Relaxed surfaces of Sc3AlN2 (P63/mmc)

Miller indices refer to the conventional cell with roughly a = 3.2 Å, c = 19.8 Å. A slab's termination, or an adsorbate's site, needn't be the most stable one. Unless it was free, the lattice is the bulk crystal's, which may come from another functional.

A (10-10) slab (8 Al, 16 N and 24 Sc atoms), relaxed in r2SCAN:
48
Lattice="3.196 0 0 0 19.7119 0 0 0 28.7389" pbc="T T F"
Al 0 4.928 7.883
Sc 1.598 2.507 8.468
Sc 1.598 7.349 8.468
N 0 1.398 9.361
N 0 8.458 9.361
Al 1.598 4.928 10.225
Sc 1.598 0.108 10.331
Sc 1.598 9.748 10.331
Sc 0 2.606 11.2
Sc 0 7.25 11.2
N 0 11.088 11.151
N 0 18.479 11.151
Sc 1.598 12.28 11.957
Sc 1.598 17.288 11.957
N 1.598 1.369 12.094
N 1.598 8.487 12.094
Sc 0 0.041 13.007
Sc 0 9.815 13.007
Al 0 14.784 13.017
Al 0 4.928 13.185
N 1.598 11.191 13.857
N 1.598 18.377 13.857
Sc 1.598 2.518 13.991
Sc 1.598 7.338 13.991
Sc 0 12.374 14.748
Sc 0 17.194 14.748
N 0 1.335 14.882
N 0 8.521 14.882
Al 1.598 14.784 15.554
Al 1.598 4.928 15.722
Sc 1.598 9.897 15.732
Sc 1.598 19.671 15.732
N 0 11.225 16.645
N 0 18.343 16.645
Sc 0 2.424 16.782
Sc 0 7.432 16.782
Sc 1.598 12.462 17.539
Sc 1.598 17.106 17.539
N 1.598 1.233 17.588
N 1.598 8.623 17.588
Sc 0 9.964 18.408
Sc 0 19.604 18.408
Al 0 14.784 18.514
N 1.598 11.254 19.378
N 1.598 18.314 19.378
Sc 0 12.363 20.271
Sc 0 17.205 20.271
Al 1.598 14.784 20.856

A (0001) slab (2 Al, 4 N and 6 Sc atoms), relaxed in r2SCAN with the first 5 atoms held:
12
Lattice="3.196 0 0 -1.598 2.7678 0 0 0 32.1899" pbc="T T F"
Sc 0 0 12.378
N 1.598 0.923 13.714
Sc 0 1.845 14.884
Al 0 0 17.306
Sc 0 1.845 19.728
Al 0 0 7.493
Sc 1.598 0.923 9.866
N 0 1.845 11.059
N 1.598 0.923 20.882
Sc 0 0 22.232
N 0 1.845 23.555
Sc 1.598 0.923 24.741

A (10-11) slab (8 Al, 16 N and 24 Sc atoms), relaxed in r2SCAN with the first 24 atoms held:
48
Lattice="3.196 0 0 1.598 19.9053 0 0 0 28.7245" pbc="T T F"
N 3.196 10.57 11.975
Sc 1.598 19.136 12.247
N 1.598 7.796 12.518
Al 3.196 4.11 12.932
N 3.196 17.685 12.974
Sc 1.598 11.6 13.052
Sc 1.598 1.584 13.509
Sc 3.196 8.99 13.617
Sc 1.598 16.397 13.725
Sc 1.598 6.381 14.182
N 3.196 0.296 14.26
Al 3.196 13.871 14.302
N 1.598 10.185 14.716
Sc 3.196 18.751 14.987
N 3.196 7.411 15.259
Al 1.598 3.726 15.673
N 1.598 17.3 15.715
Sc 3.196 11.216 15.793
Sc 3.196 1.199 16.25
Sc 1.598 8.606 16.358
Sc 3.196 16.013 16.466
Sc 3.196 5.996 16.923
Al 1.598 13.486 17.043
N 3.196 19.817 17
Al 3.196 4.838 7.916
Sc 1.598 2.325 8.094
N 3.196 1.087 8.805
Sc 1.598 7.207 8.781
Sc 3.196 19.557 9.603
N 3.196 8.189 9.809
Al 1.598 4.503 10.236
N 1.598 18.123 10.264
Sc 3.196 2.018 10.78
Sc 3.196 16.837 10.948
Sc 1.598 9.389 10.974
Sc 3.196 6.744 11.437
N 1.598 0.674 11.503
Al 1.598 14.312 11.848
N 3.196 9.769 17.459
Sc 1.598 18.389 17.638
N 1.598 7.067 17.973
N 3.196 16.923 18.44
Sc 1.598 10.875 18.475
Sc 3.196 8.235 18.977
Sc 1.598 15.69 19.158
Al 3.196 13.179 19.525
N 1.598 9.45 20.206
Sc 3.196 10.42 21.081

A (20-21) slab (16 Al, 32 N and 48 Sc atoms), relaxed in r2SCAN with the first 54 atoms held:
96
Lattice="3.196 0 0 1.598 39.5208 0 0 0 29.6857" pbc="T T F"
N 1.598 1.009 11.8
Sc 1.598 29.301 11.937
N 3.196 18.073 12.073
N 1.598 8.176 12.303
Sc 3.196 21.905 12.342
Al 1.598 34.217 12.282
Sc 1.598 12.008 12.572
Sc 1.598 39.133 12.627
Sc 3.196 26.737 12.681
Sc 1.598 16.841 12.912
Al 3.196 4.528 12.972
N 3.196 30.569 12.95
N 1.598 20.673 13.181
Sc 3.196 9.444 13.317
N 3.196 37.736 13.454
Sc 1.598 2.048 13.723
Al 3.196 14.36 13.662
N 1.598 27.84 13.684
Sc 3.196 19.276 14.007
Sc 1.598 31.672 13.953
Sc 1.598 6.88 14.062
N 1.598 10.712 14.331
Sc 1.598 36.504 14.292
Al 3.196 24.192 14.352
N 3.196 0.816 14.561
Sc 3.196 29.108 14.698
N 1.598 17.879 14.834
Al 3.196 34.023 15.043
N 3.196 7.982 15.064
Sc 1.598 21.711 15.103
Sc 3.196 11.815 15.333
Sc 1.598 26.543 15.442
Sc 3.196 38.939 15.388
Al 1.598 4.334 15.733
Sc 3.196 16.647 15.673
N 1.598 30.375 15.711
N 3.196 20.479 15.942
Sc 1.598 9.25 16.078
N 1.598 37.542 16.215
Al 1.598 14.166 16.423
N 3.196 27.646 16.445
Sc 3.196 1.854 16.484
Sc 3.196 31.478 16.714
Sc 3.196 6.686 16.823
Sc 1.598 19.082 16.768
N 3.196 10.518 17.092
Al 1.598 23.998 17.113
Sc 3.196 36.31 17.053
N 1.598 0.622 17.322
Sc 1.598 28.914 17.459
N 3.196 17.685 17.595
N 1.598 7.789 17.825
Al 1.598 33.83 17.804
Sc 3.196 21.517 17.864
Al 3.196 4.911 7.919
Sc 1.598 2.421 8.272
Sc 1.598 7.325 8.62
N 3.196 1.239 9.069
Al 3.196 24.521 9.302
N 3.196 8.379 9.579
Sc 1.598 22.03 9.653
Sc 1.598 26.934 9.98
Sc 3.196 39.386 9.962
Al 1.598 4.731 10.255
N 3.196 20.843 10.443
Sc 1.598 9.616 10.669
N 1.598 38.004 10.711
N 3.196 28.032 10.922
Sc 3.196 2.299 10.976
Sc 3.196 7.035 11.302
Sc 1.598 19.451 11.34
Sc 3.196 36.758 11.464
N 3.196 10.867 11.619
Al 1.598 24.377 11.648
Sc 1.598 11.656 18.093
Sc 1.598 38.764 18.056
Sc 3.196 26.398 18.277
Sc 1.598 16.411 18.424
N 3.196 30.165 18.476
Sc 3.196 9.066 18.74
N 1.598 20.25 18.651
N 3.196 37.36 18.958
Al 3.196 13.972 19.135
N 1.598 27.524 19.212
Sc 3.196 18.876 19.415
Sc 1.598 31.345 19.411
N 1.598 10.322 19.822
Sc 1.598 36.182 19.763
Sc 3.196 28.778 20.122
N 1.598 17.492 20.32
Al 3.196 33.712 20.296
Sc 3.196 11.381 20.774
Sc 3.196 16.31 21.118
N 1.598 30.064 21.249
Al 1.598 13.81 21.47
Sc 3.196 31.104 22.048
